Relaxed structures from a DFT study of interstitial Li at the In core of the Lomer edge dislocation in InP (F-43m)

They can include metastable forms and reference structures, such as a clean host or a free molecule. Learned potentials proposed many of the starting structures, and made any amorphous part.

The defect in the dipole's cell (In280LiP280, charge +2, net moment 1 μB), relaxed in r2SCAN:
561
Lattice="20.6708 -20.9767 -2.0937 20.6722 20.9767 2.0832 0 0 16.707" pbc="T T T"
In 20.703 -18.767 -0.006
P 22.859 -17.256 -0.005
P 18.731 -17.217 -0.007
In 21.266 -12.78 -0.008
In 25.402 -12.806 -0.007
In 17.214 -12.659 -0.007
In 13.136 -12.462 -0.006
P 27.557 -11.35 -0.009
P 23.351 -11.271 -0.008
P 19.285 -11.21 -0.007
P 11.024 -11.11 -0.006
P 15.236 -11.112 -0.007
In 8.943 -6.955 -0.013
In 13.115 -6.955 -0.009
In 17.199 -6.844 -0.006
In 21.21 -6.752 -0.007
In 25.363 -6.742 -0.009
In 29.586 -6.655 -0.01
In 33.806 -6.656 -0.011
P 11.027 -5.588 -0.023
P 6.94 -5.444 -0.003
P 15.112 -5.444 -0.006
P 19.131 -5.238 -0.007
P 23.241 -5.233 -0.008
P 27.419 -5.181 -0.009
P 35.976 -5.182 -0.011
P 31.697 -5.067 -0.01
In 9.704 -1.215 0.008
In 12.434 -1.217 -0.032
In 16.349 -0.855 -0.013
In 1.536 -0.775 0.002
In 20.49 -0.775 -0.009
In 24.693 -0.744 -0.009
In 28.972 -0.656 -0.01
In 34.417 -0.656 -0.011
In 38.691 -0.744 -0.012
In 5.619 -0.851 0.088
P 9.103 -2.628 2.046
P 12.952 -2.628 2.038
P 20.239 -20.215 2.082
In 19.005 -15.751 2.081
In 23.125 -15.781 2.083
P 21.112 -14.254 2.081
P 25.29 -14.323 2.078
P 17.12 -14.091 2.081
In 19.302 -9.764 2.081
In 23.37 -9.768 2.081
In 27.553 -9.799 2.08
In 11.025 -9.713 2.082
In 15.229 -9.715 2.082
P 8.923 -8.343 2.081
P 13.128 -8.346 2.083
P 17.273 -8.263 2.082
P 25.455 -8.262 2.08
P 21.318 -8.229 2.081
P 29.625 -8.21 2.079
In 11.031 -4.214 2.068
In 7.051 -4.044 2.091
In 15.013 -4.038 2.087
In 18.909 -3.778 2.081
In 23.021 -3.748 2.08
In 27.265 -3.669 2.079
In 36.123 -3.671 2.078
In 31.694 -3.516 2.078
P 5.25 -2.309 2.134
P 16.792 -2.282 2.083
P 20.882 -2.227 2.081
P 25.048 -2.214 2.08
P 38.341 -2.214 2.077
P 29.366 -2.123 2.079
P 34.024 -2.123 2.078
In 8.54 2.024 2.08
In 13.533 2.01 2.073
In 4.211 2.198 2.096
In 17.835 2.18 2.077
In 22.015 2.205 2.08
In 26.106 2.24 2.08
In 37.285 2.242 2.076
In 29.92 2.749 2.079
In 33.472 2.749 2.077
P 11.026 3.216 2.073
P 6.479 3.595 2.081
P 15.578 3.602 2.086
P 19.856 3.712 2.082
P 23.988 3.757 2.081
P 27.812 4.061 2.079
P 35.579 4.063 2.077
P 31.696 4.463 2.078
In 8.948 8.018 2.085
In 13.103 8.014 2.083
In 17.321 8.167 2.082
In 21.456 8.193 2.081
In 25.508 8.314 2.08
In 29.587 8.513 2.079
P 11.026 9.606 2.083
P 15.165 9.624 2.083
P 19.372 9.705 2.082
P 23.437 9.766 2.081
P 27.485 9.863 2.079
In 25.528 14.127 2.081
In 17.359 14.232 2.082
In 21.515 14.227 2.078
P 19.484 15.744 2.082
P 23.603 15.744 2.079
In 20.706 -18.767 4.17
P 22.865 -17.263 4.168
P 18.732 -17.217 4.169
In 21.265 -12.777 4.168
In 25.405 -12.811 4.167
In 17.214 -12.66 4.17
In 13.135 -12.463 4.17
P 27.558 -11.352 4.167
P 23.354 -11.273 4.168
P 19.284 -11.209 4.169
P 11.024 -11.11 4.171
P 15.236 -11.113 4.17
In 8.95 -6.954 4.175
In 13.107 -6.952 4.173
In 17.2 -6.846 4.171
In 21.209 -6.752 4.169
In 25.362 -6.742 4.167
In 29.585 -6.655 4.167
In 33.805 -6.656 4.166
P 11.026 -5.573 4.176
P 6.943 -5.45 4.177
P 15.11 -5.448 4.173
P 19.129 -5.237 4.17
P 23.239 -5.232 4.168
P 27.417 -5.181 4.167
P 35.974 -5.183 4.166
P 31.696 -5.066 4.166
In 9.554 -1.377 4.182
In 12.52 -1.377 4.176
In 1.571 -0.773 4.177
In 5.735 -0.835 4.192
In 16.328 -0.849 4.171
In 20.478 -0.775 4.169
In 24.688 -0.743 4.168
In 28.97 -0.655 4.167
In 34.42 -0.655 4.166
In 38.703 -0.743 4.165
P 8.007 0.6 4.17
P 14.058 0.602 4.172
P 3.769 0.74 4.176
P 18.284 0.738 4.17
P 22.482 0.761 4.169
P 26.701 0.819 4.168
P 36.692 0.821 4.165
P 30.58 1.368 4.167
P 32.813 1.369 4.166
In 11.024 4.817 4.173
In 6.667 5.102 4.173
In 15.39 5.103 4.171
In 19.594 5.186 4.17
In 23.715 5.222 4.169
In 27.699 5.494 4.167
In 35.694 5.496 4.165
In 31.697 5.815 4.166
P 8.925 6.444 4.171
P 13.126 6.441 4.17
P 17.436 6.656 4.17
P 21.608 6.718 4.169
P 25.6 6.883 4.168
P 29.591 7.124 4.167
P 33.801 7.125 4.165
In 11.025 11.17 4.172
In 15.169 11.175 4.171
In 19.354 11.208 4.169
In 23.421 11.21 4.169
In 27.497 11.26 4.168
P 17.268 12.713 4.17
P 25.45 12.713 4.169
P 13.098 12.766 4.171
P 21.407 12.75 4.167
In 19.692 17.226 4.172
In 23.795 17.186 4.18
P 21.833 18.749 4.174
P 20.231 -20.214 6.256
In 19.005 -15.751 6.256
In 23.124 -15.781 6.253
P 21.111 -14.253 6.255
P 25.29 -14.324 6.256
P 17.12 -14.091 6.258
In 19.302 -9.765 6.258
In 23.37 -9.768 6.255
In 27.552 -9.799 6.254
In 11.027 -9.715 6.261
In 15.229 -9.715 6.259
P 8.923 -8.349 6.263
P 13.128 -8.346 6.262
P 17.274 -8.264 6.258
P 25.454 -8.262 6.255
P 21.318 -8.229 6.256
P 29.624 -8.21 6.255
In 11.029 -4.213 6.286
In 7.051 -4.034 6.259
In 15.008 -4.033 6.257
In 18.906 -3.776 6.258
In 23.02 -3.748 6.256
In 27.265 -3.669 6.255
In 36.125 -3.67 6.254
In 31.694 -3.516 6.254
P 9.107 -2.622 6.318
P 12.948 -2.623 6.316
P 5.265 -2.283 6.261
P 16.789 -2.28 6.258
P 20.881 -2.227 6.257
P 25.047 -2.214 6.256
P 38.344 -2.214 6.253
P 29.366 -2.123 6.255
P 34.025 -2.123 6.254
In 8.537 2.019 6.272
In 13.529 2.012 6.272
In 4.219 2.189 6.266
In 17.834 2.18 6.263
In 22.015 2.206 6.258
In 26.106 2.241 6.257
In 37.286 2.243 6.253
In 29.92 2.749 6.255
In 33.472 2.75 6.254
P 11.027 3.217 6.265
P 6.479 3.598 6.257
P 15.578 3.601 6.255
P 19.856 3.711 6.258
P 23.988 3.757 6.257
P 27.812 4.062 6.256
P 35.58 4.063 6.254
P 31.696 4.463 6.255
In 8.948 8.014 6.261
In 13.101 8.01 6.26
In 17.32 8.167 6.257
In 21.455 8.193 6.257
In 25.507 8.314 6.256
In 29.587 8.512 6.255
P 11.025 9.604 6.26
P 15.164 9.622 6.259
P 19.371 9.705 6.256
P 23.436 9.765 6.256
P 27.485 9.862 6.255
In 25.525 14.127 6.258
In 17.357 14.231 6.259
In 21.508 14.219 6.26
P 19.48 15.742 6.259
P 23.59 15.731 6.265
In 20.7 -18.767 8.343
P 22.854 -17.254 8.341
P 18.728 -17.216 8.345
In 21.266 -12.78 8.345
In 25.402 -12.806 8.341
In 17.214 -12.66 8.346
In 13.136 -12.462 8.348
P 27.556 -11.35 8.343
P 23.351 -11.271 8.343
P 19.285 -11.21 8.346
P 15.237 -11.113 8.347
In 17.198 -6.844 8.345
In 21.209 -6.752 8.345
In 25.362 -6.742 8.344
In 29.585 -6.655 8.343
In 33.804 -6.657 8.342
P 6.941 -5.448 8.347
P 15.111 -5.445 8.347
P 19.13 -5.238 8.345
P 23.24 -5.233 8.344
P 27.418 -5.181 8.344
P 35.973 -5.183 8.341
P 31.696 -5.066 8.343
In 1.562 -0.771 8.349
In 5.723 -0.838 8.337
In 20.486 -0.774 8.347
In 24.692 -0.743 8.345
In 28.972 -0.655 8.344
In 34.419 -0.655 8.342
In 38.698 -0.743 8.341
P 14.121 0.615 8.35
P 3.754 0.735 8.348
P 18.298 0.733 8.347
P 22.489 0.761 8.345
P 26.704 0.82 8.345
P 36.688 0.822 8.341
P 30.58 1.368 8.343
P 32.813 1.369 8.342
In 6.666 5.099 8.348
In 15.391 5.1 8.345
In 19.595 5.187 8.346
In 23.715 5.222 8.345
In 27.699 5.495 8.344
In 35.693 5.496 8.342
In 31.696 5.815 8.343
P 13.127 6.441 8.35
P 17.436 6.656 8.345
P 21.608 6.719 8.345
P 25.6 6.885 8.344
P 29.591 7.124 8.344
P 33.801 7.126 8.343
In 11.024 11.169 8.348
In 15.167 11.174 8.347
In 19.349 11.203 8.346
In 23.42 11.208 8.345
In 27.495 11.259 8.344
P 17.266 12.711 8.347
P 21.401 12.742 8.345
P 25.449 12.71 8.345
P 13.097 12.765 8.348
In 19.698 17.228 8.346
In 23.815 17.202 8.346
P 21.84 18.75 8.346
P 11.024 -11.111 8.35
In 8.944 -6.955 8.354
In 13.112 -6.952 8.354
P 11.026 -5.589 8.374
In 9.669 -1.207 8.378
In 12.403 -1.209 8.384
In 16.337 -0.851 8.353
P 7.942 0.615 8.354
In 11.024 4.817 8.355
P 8.924 6.444 8.35
P 20.216 -20.209 10.433
In 19.004 -15.751 10.434
In 23.124 -15.784 10.433
P 21.111 -14.255 10.434
P 25.281 -14.314 10.432
P 17.12 -14.091 10.435
In 19.302 -9.764 10.433
In 23.37 -9.768 10.432
In 27.552 -9.798 10.431
In 11.025 -9.711 10.438
In 15.232 -9.716 10.437
P 8.92 -8.347 10.444
P 13.131 -8.35 10.44
P 17.274 -8.263 10.433
P 25.455 -8.262 10.432
P 21.319 -8.229 10.433
P 29.625 -8.21 10.431
In 11.029 -4.148 10.436
In 7.063 -4.037 10.437
In 15.002 -4.03 10.436
In 18.913 -3.777 10.435
In 23.025 -3.748 10.433
In 27.267 -3.669 10.432
In 36.121 -3.671 10.43
In 31.694 -3.516 10.431
P 9.074 -2.6 10.43
P 12.98 -2.603 10.437
P 5.24 -2.317 10.39
P 16.8 -2.29 10.435
P 20.889 -2.229 10.434
P 25.052 -2.214 10.433
P 38.337 -2.214 10.428
P 29.368 -2.123 10.432
P 34.023 -2.123 10.43
In 8.522 2.026 10.431
In 13.553 2.011 10.438
In 4.204 2.197 10.424
In 17.842 2.179 10.436
In 22.018 2.205 10.434
In 26.108 2.241 10.433
In 37.283 2.243 10.429
In 29.92 2.75 10.432
In 33.472 2.75 10.431
P 11.025 3.207 10.442
P 6.466 3.603 10.445
P 15.591 3.609 10.435
P 19.861 3.713 10.434
P 23.991 3.758 10.433
P 27.813 4.062 10.432
P 35.579 4.064 10.43
P 31.696 4.463 10.431
In 8.947 8.018 10.435
In 13.104 8.013 10.436
In 17.321 8.166 10.434
In 21.456 8.193 10.434
In 25.508 8.315 10.433
In 29.586 8.513 10.433
P 11.026 9.605 10.436
P 15.165 9.624 10.436
P 19.371 9.705 10.436
P 23.437 9.766 10.434
P 27.485 9.863 10.434
In 25.527 14.129 10.431
In 17.356 14.231 10.434
In 21.507 14.218 10.431
P 19.479 15.741 10.433
P 23.589 15.73 10.425
In 5.617 -0.851 12.425
In 20.7 -18.768 12.522
P 22.862 -17.262 12.522
P 18.729 -17.215 12.523
In 21.265 -12.778 12.522
In 25.401 -12.805 12.522
In 17.216 -12.661 12.524
In 13.136 -12.463 12.525
P 23.351 -11.27 12.522
P 27.556 -11.349 12.521
P 19.285 -11.208 12.523
P 11.024 -11.112 12.525
P 15.238 -11.116 12.525
In 8.949 -6.941 12.528
In 13.108 -6.941 12.521
In 17.2 -6.845 12.523
In 21.212 -6.753 12.522
In 25.364 -6.742 12.521
In 29.587 -6.655 12.52
In 33.806 -6.656 12.519
P 11.027 -5.564 12.516
P 6.935 -5.446 12.525
P 15.117 -5.448 12.523
P 19.134 -5.24 12.522
P 23.243 -5.234 12.521
P 27.42 -5.182 12.52
P 35.975 -5.183 12.519
P 31.697 -5.067 12.519
In 9.699 -1.232 12.479
In 12.434 -1.237 12.518
In 16.346 -0.854 12.521
In 1.535 -0.776 12.52
In 20.49 -0.776 12.522
In 24.694 -0.744 12.521
In 28.972 -0.655 12.521
In 34.416 -0.656 12.519
In 38.69 -0.744 12.517
P 7.921 0.596 12.539
P 14.127 0.612 12.521
P 18.304 0.734 12.522
P 3.708 0.76 12.517
P 22.492 0.762 12.522
P 26.705 0.82 12.521
P 36.683 0.823 12.518
P 30.579 1.369 12.52
P 32.812 1.369 12.519
In 11.025 4.824 12.518
In 6.658 5.118 12.522
In 15.395 5.105 12.522
In 19.597 5.187 12.523
In 23.715 5.221 12.522
In 27.699 5.494 12.521
In 35.694 5.496 12.519
In 31.697 5.815 12.52
P 8.923 6.448 12.525
P 13.129 6.443 12.524
P 17.439 6.659 12.524
P 21.61 6.72 12.523
P 25.6 6.883 12.521
P 29.591 7.124 12.521
P 33.801 7.125 12.519
In 11.025 11.17 12.524
In 15.169 11.175 12.524
In 19.353 11.207 12.524
In 23.42 11.21 12.522
In 27.494 11.259 12.524
P 17.268 12.713 12.524
P 21.406 12.749 12.525
P 25.449 12.713 12.52
P 13.098 12.766 12.524
In 19.688 17.225 12.521
In 23.789 17.186 12.511
P 21.826 18.747 12.517
P 20.218 -20.209 14.611
In 19.005 -15.752 14.612
In 23.125 -15.785 14.61
P 21.112 -14.255 14.61
P 25.284 -14.318 14.612
P 17.121 -14.091 14.613
In 19.302 -9.764 14.612
In 23.37 -9.767 14.611
In 27.553 -9.798 14.61
In 11.028 -9.712 14.612
In 15.23 -9.714 14.61
P 8.92 -8.35 14.608
P 13.13 -8.346 14.607
P 17.274 -8.262 14.613
P 25.455 -8.262 14.61
P 21.319 -8.229 14.611
P 29.625 -8.21 14.609
In 11.1 -4.185 14.606
In 7.077 -4.043 14.613
In 15.016 -4.031 14.609
In 18.92 -3.779 14.61
In 23.028 -3.749 14.61
In 27.269 -3.669 14.609
In 36.126 -3.672 14.607
In 31.696 -3.517 14.608
P 9.137 -2.631 14.61
P 12.998 -2.589 14.607
P 16.81 -2.288 14.609
P 5.294 -2.246 14.613
P 20.893 -2.228 14.61
P 25.054 -2.214 14.61
P 38.346 -2.216 14.606
P 29.369 -2.123 14.609
P 34.026 -2.124 14.607
Li 7.574 -0.822 14.606
In 13.564 2.006 14.607
In 8.541 2.098 14.606
In 4.21 2.183 14.614
In 17.844 2.178 14.61
In 22.019 2.205 14.61
In 26.108 2.24 14.61
In 37.283 2.243 14.606
In 29.92 2.75 14.609
In 33.472 2.75 14.608
P 11.035 3.223 14.611
P 6.457 3.619 14.614
P 15.593 3.611 14.612
P 19.862 3.713 14.612
P 23.991 3.758 14.611
P 27.813 4.062 14.609
P 35.579 4.064 14.608
P 31.696 4.463 14.608
In 8.947 8.02 14.613
In 13.103 8.014 14.612
In 17.321 8.167 14.613
In 21.456 8.194 14.612
In 25.505 8.312 14.61
In 29.586 8.512 14.609
P 11.026 9.607 14.613
P 15.166 9.624 14.613
P 19.372 9.705 14.613
P 23.437 9.767 14.61
P 27.483 9.859 14.609
In 25.527 14.126 14.61
In 17.358 14.232 14.612
In 21.513 14.226 14.614
P 19.482 15.743 14.612
P 23.6 15.742 14.612
P 7.92 0.599 16.683
P 14.133 0.619 16.7
P 18.303 0.735 16.699
P 3.71 0.76 16.713
P 22.492 0.762 16.699
P 26.705 0.82 16.699
P 36.684 0.822 16.695
P 30.579 1.369 16.697
P 32.812 1.369 16.696
In 11.025 4.829 16.699
In 6.662 5.114 16.708
In 15.392 5.101 16.703
In 19.596 5.187 16.7
In 23.715 5.221 16.7
In 27.699 5.494 16.698
In 35.694 5.496 16.696
In 31.697 5.815 16.697
P 8.923 6.449 16.702
P 13.129 6.445 16.701
P 17.436 6.656 16.702
P 21.609 6.719 16.7
P 25.599 6.883 16.699
P 29.591 7.123 16.698
P 33.802 7.125 16.696
In 11.026 11.171 16.702
In 15.169 11.175 16.701
In 19.353 11.207 16.701
In 23.421 11.209 16.7
In 27.493 11.257 16.696
P 17.268 12.713 16.701
P 21.406 12.748 16.7
P 25.449 12.712 16.699
P 13.098 12.766 16.701
In 19.701 17.226 16.7
In 23.822 17.203 16.697
P 21.848 18.75 16.699
